Relaxed structures: amorphous Si78Ca22 oxynitride with 62% N

A learned potential made each cell by melting and quenching, and DFT then relaxed it at 0 K.

A cell of the glass, with its volume free (Ca10N36O22Si33), relaxed in r2SCAN+rVV10:
101
Lattice="10.6903 0 0 0 10.6903 0 0 0 10.6903" pbc="T T T"
N 3.321 0.304 0.275
Si 2.443 7.902 0.272
N 5.734 9.413 0.393
N 10.128 0.762 0.65
Si 3.353 1.988 0.61
Si 0.037 2.571 0.75
O 1.238 7.032 0.913
Ca 3.134 5.141 0.984
Ca 10.285 5.658 1.054
Ca 6.408 6.971 1.082
N 7.484 0.351 1.239
Si 7.802 3.768 1.214
Si 4.14 9.831 1.152
O 6.474 2.792 1.537
N 3.036 8.697 1.641
N 9.13 2.781 1.654
O 0.937 3.713 1.85
Si 8.892 1.074 1.855
Si 6.493 9.928 1.957
N 7.825 5.214 2.074
O 3.672 1.956 2.299
O 4.717 6.54 2.435
O 7.267 8.642 2.607
Ca 0.739 8.695 2.567
N 4.994 10.297 2.631
O 10.202 6.889 3.005
Si 4.213 0.895 3.407
Si 1.588 3.857 3.449
N 3.048 4.66 3.415
N 8.658 0.712 3.484
Si 4.51 5.441 3.618
Si 7.349 5.201 3.747
Ca 7.1 2.432 3.806
Ca 3.76 8.358 3.86
N 5.834 4.479 3.959
O 2.937 0.128 4.075
Si 7.636 8.279 4.166
O 0.402 10.521 4.159
N 1.377 2.462 4.33
O 0.528 4.869 4.323
O 7.554 6.707 4.318
Si 0.201 6.475 4.396
O 5.32 1.287 4.557
Si 9.497 10.622 4.647
Si 1.586 0.886 4.681
N 1.5 7.521 4.739
N 9.077 8.945 4.79
O 8.244 4.252 4.873
O 4.462 6.522 5.032
O 6.428 8.887 5.076
O 9.957 6.63 5.799
Ca 0.054 3.53 6.148
Ca 4.236 4.091 6.064
N 1.627 0.605 6.349
N 9.478 0.556 6.318
Si 5.637 1.301 6.271
N 7.114 2.262 6.315
Si 9.522 8.138 6.256
Si 1.689 7.867 6.377
O 3.266 8.403 6.431
Si 7.628 3.957 6.452
Si 4.365 7.063 6.6
Si 6.67 8.947 6.739
N 4.209 1.891 6.808
O 6.314 4.788 6.796
N 0.289 8.933 6.996
N 6.59 10.663 7.023
Si 0.251 0.048 7.144
Si 8.02 1.061 7.196
N 8.225 8.339 7.327
Si 2.663 1.601 7.363
N 5.564 7.915 7.427
N 3.827 5.778 7.534
N 8.881 4.041 7.559
N 1.675 2.91 7.759
N 1.543 7.066 7.927
O 2.867 0.481 8.561
Ca 6.012 5.808 8.667
Si 0.684 8.302 8.72
N 0.271 0.233 8.842
N 8.587 1.576 8.766
Si 2.729 6.075 8.796
Ca 4.117 9.217 8.751
Si 8.793 3.297 9.061
Si 8.398 8.24 9.071
Si 1.318 3.447 9.309
O 9.962 7.841 9.377
Si 9.515 0.432 9.708
N 1.946 4.915 9.712
N 8.246 9.86 9.656
O 7.467 7.169 9.804
Si 1.855 0.243 9.86
O 6.076 1.218 9.87
N 1.715 9.114 9.863
N 10.298 3.456 9.969
N 3.586 7.052 10.009
N 7.392 3.742 10.156
Si 6.875 10.588 10.392
N 1.685 2.107 10.597
Si 5.961 2.711 10.613
N 4.359 3.167 10.631

A cell of the glass, with its volume free (Ca9N36O23Si34), relaxed in r2SCAN+rVV10:
102
Lattice="10.7336 0 0 0 10.7336 0 0 0 10.7336" pbc="T T T"
N 2.104 3.167 0.059
Si 1.445 4.75 0.246
N 8.8 8.43 0.208
N 8.531 3.166 0.35
Si 1.365 9.239 0.408
Ca 4.72 8.444 0.647
Si 9.192 4.67 0.689
O 0.897 7.735 0.696
N 5.029 5.968 0.811
N 7.572 0.146 1.086
N 8.194 5.854 1.305
N 0.041 4.605 1.384
O 2.414 5.526 1.428
O 3.152 1.151 1.495
Si 2.697 2.672 1.542
Si 8.243 9.398 1.513
Si 3.954 5.169 1.806
O 4.121 3.513 1.902
O 10.047 1.052 1.999
Ca 6.666 2.287 2.101
N 1.514 9.885 2.134
O 6.963 8.548 2.241
N 4.606 9.969 2.44
O 9.564 9.288 2.525
Si 3.066 10.623 2.533
O 1.655 2.975 2.804
Ca 0.852 7.262 2.762
Si 0.009 10.449 2.793
Ca 6.693 6.181 2.866
Si 0.33 3.922 2.966
Si 5.761 9.142 3.271
N 9.619 3.173 3.538
O 4.101 5.473 3.457
Si 9.365 1.458 3.55
O 5.065 7.683 3.568
O 6.841 4.094 3.823
O 2.804 0.51 4.014
N 7.711 1.378 3.953
O 0.784 4.988 4.229
N 10.437 0.406 4.302
Si 8.325 3.846 4.455
Si 3.996 6.834 4.46
N 2.537 7.588 4.555
N 6.542 9.669 4.712
N 9.081 5.395 4.872
O 6.963 7.102 4.981
Si 6.743 0.599 5.069
Ca 4.624 3.809 5.19
N 5.072 1.246 5.402
Si 3.429 0.68 5.479
Si 10.602 5.079 5.659
Si 7.134 8.554 5.843
Si 8.201 6.414 5.87
N 8.228 3.232 6.049
N 4.569 6.244 5.994
Si 2.21 8.423 5.968
N 2.452 1.838 6.25
N 8.731 8.01 6.247
N 0.636 8.846 6.175
O 3.116 9.911 6.211
Ca 0.573 0.328 6.296
N 0.132 3.536 6.512
Si 1.819 3.271 6.647
N 7.056 0.619 6.804
N 2.794 4.511 7
N 7.188 5.632 7.041
N 10.587 6.15 6.988
Si 10.283 7.902 6.966
Si 5.576 1.528 7.086
Si 9.439 2.788 7.142
Si 7.175 3.95 7.192
Si 5.764 6.595 7.204
N 5.7 3.205 7.3
O 2.711 7.542 7.345
N 6.202 8.286 7.317
Si 3.398 6.028 7.354
N 9.74 1.273 7.735
Si 8.291 0.45 7.982
O 4.495 1.027 8.16
O 8.277 3.49 8.417
N 4.71 6.096 8.533
Ca 3.793 9.659 8.503
N 8.408 9.628 8.639
N 10.36 7.861 8.688
Si 0.009 6.21 8.833
Si 6.891 8.723 8.908
Ca 4.079 3.047 9.188
O 7.597 1.287 9.29
N 1.275 5.408 9.475
N 6.869 7.111 9.747
Si 9.771 9.11 9.683
O 6.3 4.297 9.788
N 5.869 9.79 9.759
Si 7.35 2.968 9.917
O 9.386 5.744 9.893
Si 5.684 5.837 9.975
N 0.213 10.168 10.247
Si 6.638 0.393 10.476
O 2.877 9.318 10.515
Ca 10.478 1.656 10.611
O 5.97 1.984 10.64
Si 8.283 6.858 10.711

A cell of the glass, with its volume free (Ca9N36O21Si33), relaxed in r2SCAN+rVV10:
99
Lattice="10.6272 0 0 0 10.6272 0 0 0 10.6272" pbc="T T T"
Si 9.865 3.284 0.256
Si 6.967 3.76 0.341
Ca 1.159 5.722 0.327
O 2.723 7.491 0.663
N 1.843 10.558 0.844
N 6.633 0.893 0.908
Si 0.163 0.553 1.094
O 9.825 4.72 1.086
Si 3.38 0.731 1.234
Ca 8.887 8.492 1.202
N 0.285 2.299 1.296
Si 1.996 3.135 1.299
O 6.667 8.867 1.434
Si 6.906 5.688 1.777
Ca 4.646 7.938 1.813
N 6.982 3.981 2.017
O 1.917 4.55 2.047
Si 6.243 10.315 2.015
O 0.149 6.904 2.119
N 3.081 2.125 2.203
N 4.468 10.381 2.186
O 10.237 10.217 2.265
Si 9.772 5.678 2.486
Ca 1.32 8.747 2.469
N 5.508 6.099 2.629
N 8.204 6.425 2.66
O 6.935 10.42 3.502
Si 6.719 3.441 3.612
Ca 10.159 2.485 3.714
O 10.21 4.756 3.731
Si 3.903 10.226 3.81
O 2.224 10.379 3.826
Si 3.563 2.537 3.873
N 4.962 3.598 3.945
N 7.773 2.297 4.037
Ca 2.186 5.357 4.013
Si 5.285 5.284 4.092
N 4.116 8.651 4.209
Si 7.687 6.627 4.386
Si 7.54 0.793 4.643
N 4.263 1.089 4.627
N 2.185 3.141 4.692
N 6.969 4.945 4.836
O 0.337 8.999 4.908
O 4.248 6.135 4.989
O 9.104 0.457 5.094
O 9.047 7.017 5.141
N 6.599 7.67 5.082
Si 4.945 7.687 5.28
Si 1.489 10.159 5.283
O 1.347 6.54 5.608
N 0.94 0.992 5.846
Ca 10.151 5.385 5.917
N 6.658 0.494 6.12
Si 0.919 7.972 6.098
Si 4.964 0.952 6.15
Si 1.485 2.648 6.158
Si 9.944 1.133 6.376
N 10.22 2.932 6.448
Ca 8.176 8.764 6.486
N 2.133 9.103 6.484
Si 7.067 4.593 6.853
N 4.657 7.906 6.996
O 4.125 10.598 7.085
O 5.258 2.195 7.207
N 7.707 2.997 7.31
O 10.405 7.776 7.285
Si 3.557 9.139 7.42
Si 6.845 1.572 7.515
N 5.659 5.198 7.466
N 2.176 3.189 7.56
N 9.318 0.323 7.689
N 8.525 5.205 7.805
Si 9.272 3.546 7.873
Si 5.412 6.747 8.036
Ca 4.108 3.87 8.626
O 6.916 7.301 8.561
Si 0.101 7.783 8.926
Si 10.34 0.118 8.996
Si 1.422 2.759 9.004
O 1.565 6.901 9.031
N 6.803 0.911 9.082
N 1.204 1.03 9.053
N 3.226 9.115 9.099
N 10.38 3.401 9.21
Si 8.071 6.254 9.237
O 4.265 6.604 9.279
N 0.574 9.317 9.392
Si 2.976 7.553 9.693
Si 2.11 10.33 9.728
N 9.433 7.12 9.774
Si 5.53 1.336 10.224
N 3.943 0.865 10.27
O 5.639 3.054 10.264
N 2.243 3.491 10.299
Si 7.947 1.106 10.41
N 9.466 0.335 10.506
N 8.285 2.778 10.571
N 7.187 5.475 10.62

A cell of the glass, with its volume free (Ca10N36O22Si33), relaxed in r2SCAN+rVV10:
101
Lattice="10.5865 0 0 0 10.5865 0 0 0 10.5865" pbc="T T T"
O 1.566 2.683 0.1
N 2.27 5.697 0.071
O 9.574 1.655 0.195
N 1.265 0.077 0.298
O 4.526 3.508 0.512
O 6.809 2.422 0.609
O 7.25 10.166 0.557
Si 1.41 4.241 0.663
N 10.375 4.662 0.702
N 0.427 7.821 0.7
Si 0.079 9.556 0.68
Si 0.534 1.527 0.811
N 8.267 7.581 0.826
Si 6.991 6.321 0.932
Si 1.852 7.031 1.146
Ca 3.576 1.555 1.161
O 3.051 8.189 1.239
N 5.75 7.262 1.534
Ca 4.309 5.224 1.743
Si 7.997 9.235 1.685
Ca 8.852 3.185 1.943
N 9.559 9.913 2.012
O 2.19 4.026 2.096
O 7.596 5.243 2.182
N 0.266 1.769 2.445
Ca 9.69 6.471 2.493
Si 3.429 8.922 2.729
N 4.206 10.372 2.682
N 1.72 6.441 2.774
Si 5.988 7.79 3.129
N 7.041 9.269 3.147
Si 9.967 0.612 3.267
Si 1.579 4.712 3.49
O 4.372 7.833 3.58
N 2.011 9.1 3.617
N 10.54 4.741 3.743
Si 6.938 5.019 3.765
N 8.444 1.322 3.942
N 5.597 4.025 3.936
Si 1.224 7.61 3.998
N 6.615 6.62 4.194
Si 7.168 0.11 4.31
Si 4.361 0.3 4.304
N 5.782 1.206 4.381
N 10.196 7.929 4.381
N 8.202 4.165 4.539
N 2.537 4.123 4.694
N 0.078 0.075 4.757
N 2.874 1.103 4.792
Si 1.769 10.361 4.821
Ca 4.238 5.823 5.043
Si 5.678 2.784 5.116
Si 8.398 2.578 5.202
Si 9.709 4.737 5.153
O 1.925 6.851 5.279
O 4.529 9.767 5.548
Si 2.795 2.72 5.551
Ca 8.033 7.705 5.58
Si 10.415 9.148 5.608
O 7.579 9.97 5.676
O 9.886 3.115 5.946
N 7.09 2.571 6.308
N 4.375 3.022 6.265
N 1.515 9.295 6.255
N 9.554 5.829 6.411
O 3.794 7.522 6.624
Si 2.191 7.753 6.632
O 1.731 2.423 6.794
O 9.594 8.756 6.92
N 5.422 5.566 7.153
Si 4.847 9.755 7.187
O 5.62 0.582 7.414
Si 0.282 2.866 7.405
Si 4.644 4.107 7.616
Si 0.01 5.975 7.725
Si 4.966 7.088 7.716
Si 6.46 1.891 7.802
N 5.933 8.471 7.792
N 1.545 6.822 7.948
Ca 7.996 9.76 7.949
Ca 7.514 5.081 8.001
N 10.205 1.542 8.157
O 3.562 9.755 8.184
N 0.382 4.361 8.307
Ca 1.506 0.06 8.378
O 3.235 4.539 8.352
N 5.709 3.2 8.642
N 7.518 1.176 9
Si 2.689 5.945 8.987
N 9.554 6.335 9.134
O 4.01 6.946 9.101
Si 9.026 2.018 9.26
N 8.585 3.622 9.327
Si 9.839 4.635 9.679
O 9.672 9.203 9.853
O 5.056 0.587 10.346
Si 5.954 3.669 10.333
N 6.51 5.265 10.331
Si 9.595 7.585 10.271
Ca 4.729 8.913 10.256
Si 6.609 0.931 10.485

A cell of the glass, with its volume free (Ca9N36O23Si34), relaxed in r2SCAN+rVV10:
102
Lattice="10.8204 0 0 0 10.8204 0 0 0 10.8204" pbc="T T T"
O 3.052 8.437 0.013
N 4.442 2.399 0.153
N 10.249 7.598 0.349
O 8.318 9.175 0.307
Si 5.956 2.922 0.43
Si 4.566 7.826 0.579
O 6.273 10.573 0.581
N 0.298 10.297 0.659
Ca 0.964 5.441 0.798
O 2.289 1.184 0.894
N 4.868 6.128 0.935
Si 9.848 9.095 1.036
O 9.037 3.459 1.081
Si 6.459 5.509 1.058
Si 9.211 6.455 1.122
O 7.572 6.679 1.092
Si 3.286 2.443 1.436
N 6.927 2.093 1.456
N 2.656 4.066 1.647
O 4.73 8.807 1.804
Si 1.169 0.387 1.858
Si 6.932 0.483 1.917
Si 3.592 5.529 1.947
O 2.486 6.684 1.881
N 8.557 0.116 2.29
Si 7.903 3.28 2.273
O 0.156 1.545 2.467
N 6.719 4.543 2.491
N 9.854 5.933 2.644
N 9.809 8.68 2.846
N 3.593 2.166 3.075
O 1.878 10.418 3.054
Si 9.529 1.304 3.183
Ca 3.012 8.476 3.154
O 6.105 0.409 3.316
Si 2.98 3.7 3.456
N 4.146 5.038 3.503
N 8.703 2.71 3.617
Si 8.808 9.828 3.621
Si 10.244 7.212 3.682
Si 5.822 4.853 3.964
O 0.958 6.929 4.288
O 7.44 9.294 4.318
N 9.645 0.232 4.509
N 1.71 3.816 4.539
Ca 10.195 4.289 4.461
O 4.721 9.566 4.649
Si 6.182 10.327 4.69
Ca 2.805 0.941 4.834
O 6.286 6.189 4.751
O 5.737 3.735 5.142
O 9.531 7.231 5.303
N 3.348 7.526 5.39
Ca 7.397 2.367 5.705
Si 1.8 7.038 5.73
Si 4.119 8.849 6.01
N 6.283 0.32 6.149
Ca 4.479 5.595 6.13
Si 9.87 0.287 6.182
Si 1.753 3.876 6.219
O 8.599 4.284 6.354
Ca 7.607 6.331 6.502
O 3.004 9.978 6.498
N 0.766 0.374 6.587
N 0.895 8.264 6.582
N 1.989 5.568 6.704
Si 10.019 8.112 6.686
N 9.239 9.609 6.681
N 2.632 2.503 6.856
N 0.26 3.325 6.919
N 9.114 1.483 7.067
Si 1.532 9.77 7.166
N 5.268 8.826 7.263
Si 1.135 1.893 7.46
Si 9.646 4.018 7.581
Si 5.915 10.427 7.648
O 5.821 6.274 7.899
O 10.018 5.532 8.059
N 9.377 7.857 8.337
Si 2.341 5.857 8.418
Si 8.804 9.54 8.351
N 3.387 7.278 8.529
Si 5.104 7.605 8.477
O 4.927 0.488 8.626
Ca 4.081 2.688 8.603
Si 9.624 1.516 8.662
N 7.205 9.932 8.75
N 1.57 9.65 8.935
N 9.05 3.128 9.043
O 2.939 4.535 9.039
N 0.62 1.542 9.083
N 9.643 10.699 9.275
N 1.126 6.71 9.377
Si 10.159 6.662 9.392
Si 2.191 8.093 9.483
Si 0.456 10.744 9.781
N 5.61 8.273 10.067
Si 8.611 4.023 10.412
Si 6.908 9.423 10.361
N 9.463 5.475 10.508
N 6.821 4.268 10.624
Ca 4.062 10.683 10.663

A cell of the glass, with its volume free (Ca9N36O21Si33), relaxed in r2SCAN+rVV10:
99
Lattice="10.5602 0 0 0 10.5602 0 0 0 10.5602" pbc="T T T"
N 2.79 6.439 0.001
N 1.177 4.132 0.078
Si 8.732 2.615 0.256
N 7.668 7.308 0.292
Si 5.443 3.79 0.593
N 2.39 1.565 0.846
Ca 4.519 10.528 0.87
N 9.051 4.255 0.961
Si 0.727 1.505 1.087
N 3.831 3.989 1.091
N 5.172 6.629 1.333
O 8.457 9.505 1.253
N 8.12 1.527 1.43
O 0.11 0.036 1.47
Si 0.163 4.164 1.547
Si 3.549 7.071 1.479
Ca 10.101 7.396 1.624
Si 6.663 7.277 1.727
N 3.229 8.729 1.804
N 6.524 3.785 1.939
Si 9.107 0.214 2.014
Si 3.092 2.677 1.973
N 0.186 2.59 2.343
Si 8.063 4.604 2.36
O 4.259 1.693 2.642
N 0.489 5.394 2.605
Si 7.289 2.317 2.725
N 7.707 6.186 2.825
O 3.146 6.17 2.864
N 6.45 8.376 3.063
Si 2.215 8.974 3.074
N 2.476 3.578 3.333
Ca 5.15 5.282 3.424
Si 1.919 5.243 3.473
N 1.136 7.833 3.475
N 8.399 3.398 3.551
N 9.344 0.71 3.691
N 6.581 1.365 3.891
Si 9.834 2.422 3.856
Si 7.704 7.583 3.88
N 9.084 8.6 3.869
O 2.369 10.331 3.956
Si 5.02 1.832 4.126
Si 10.514 7.874 4.666
Si 9.369 10.017 4.837
N 4.691 3.293 4.881
Si 2.992 3.419 4.968
Ca 6.238 9.699 5.021
O 4.456 0.573 5.09
Si 2.854 0.451 5.375
N 2.429 5.079 5.359
N 9.899 6.541 5.416
N 10.158 2.751 5.499
O 7.285 7.36 5.469
N 0.225 9.376 5.514
N 2.225 1.99 5.778
Ca 7.24 3.076 5.948
O 3.445 7.607 6.219
O 8.343 10.216 6.158
Si 8.471 6.525 6.371
O 7.913 5.014 6.548
Si 0.608 1.991 6.582
Ca 0.116 4.896 6.694
Si 3.042 6.08 6.679
N 2.608 10.12 6.806
Si 0.904 9.721 7.008
O 5.281 9.268 7.257
N 10.502 0.592 7.433
O 4.47 5.55 7.383
Si 3.636 8.828 7.363
Si 8.802 0.026 7.809
N 5.682 3.062 7.775
O 1.949 6.11 7.916
N 8.805 7.022 7.934
O 1.141 2.865 7.96
N 0.836 8.455 8.051
N 7.241 0.748 8.158
Si 4.813 4.292 8.379
Si 5.948 10.17 8.523
O 9.831 4.307 8.664
Si 9.907 7.984 8.707
O 4.853 0.756 8.837
Ca 2.899 1.624 8.841
N 3.338 8.355 8.916
Si 6.325 2.06 8.964
O 3.338 3.975 9.085
Si 1.898 7.403 9.142
N 8.949 9.41 9.095
Si 0.315 3.36 9.35
Ca 8.06 5.33 9.29
O 7.706 2.89 9.585
Ca 5.258 7.211 9.623
O 5.647 4.834 9.795
O 0.283 7.267 9.973
N 6.215 9.402 9.977
N 10.259 2.029 10.262
Si 7.799 8.945 10.373
O 5.531 2.277 10.496
Si 2.756 4.736 10.494
